Relaxed crystal structures

MoP2S2 (P3m1), relaxed in rev-vdW-DF2:
{"group": "P3m1", "cell": {"a": 3.215, "c": 10.659}, "sites": [["Mo", "1a", 0, 0, 0], ["S", "1b", "1/3", "2/3", 0.146], ["S", "1b", "1/3", "2/3", 0.8543], ["P", "1a", 0, 0, 0.4359], ["P", "1c", "2/3", "1/3", 0.5539]]}

Si2CS2 (I-4m2), relaxed in rev-vdW-DF2:
{"group": "I-4m2", "cell": {"a": 3.244, "c": 15.594}, "sites": [["C", "2a", 0, 0, 0], ["Si", "4f", 0, 0.5, 0.0686], ["S", "4e", 0, 0, 0.3425]]}

Hf2CS2 (P-3m1), relaxed in rev-vdW-DF2:
{"group": "P-3m1", "cell": {"a": 3.421, "c": 8.761}, "sites": [["C", "1a", 0, 0, 0], ["Hf", "2d", "1/3", "2/3", 0.1501], ["S", "2d", "1/3", "2/3", 0.6724]]}

B2OS2 (R-3m), relaxed in rev-vdW-DF2:
{"group": "R-3m", "cell": {"a": 3.082, "c": 23.527}, "sites": [["O", "3a", 0, 0, 0], ["B", "6c", 0, 0, 0.0579], ["S", "6c", 0, 0, 0.2383]]}

BS (R-3m), relaxed in rev-vdW-DF2:
{"group": "R-3m", "cell": {"a": 3.054, "c": 20.313}, "sites": [["B", "6c", 0, 0, 0.0418], ["S", "6c", 0, 0, 0.25]]}

B2OS2 (P-3m1), relaxed in rev-vdW-DF2:
{"group": "P-3m1", "cell": {"a": 3.083, "c": 7.85}, "sites": [["O", "1a", 0, 0, 0], ["B", "2c", 0, 0, 0.1736], ["S", "2d", "1/3", "2/3", 0.2849]]}

B2OS2 (P63/mmc), relaxed in rev-vdW-DF2:
{"group": "P6_3/mmc", "cell": {"a": 3.084, "c": 15.679}, "sites": [["O", "2c", "1/3", "2/3", 0.25], ["B", "4f", "1/3", "2/3", 0.1631], ["S", "4f", "1/3", "2/3", 0.6075]]}

B2OS2 (R3m), relaxed in rev-vdW-DF2:
{"group": "R3m", "cell": {"a": 3.085, "c": 23.507}, "sites": [["O", "3a", 0, 0, 0], ["B", "3a", 0, 0, 0.058], ["B", "3a", 0, 0, 0.9421], ["S", "3a", 0, 0, 0.7617], ["S", "3a", 0, 0, 0.5717]]}

B2OS2 (P-3m1), relaxed in r2SCAN+D4:
{"group": "P-3m1", "cell": {"a": 3.074, "c": 7.921}, "sites": [["O", "1a", 0, 0, 0], ["B", "2c", 0, 0, 0.171], ["S", "2d", "1/3", "2/3", 0.28]]}
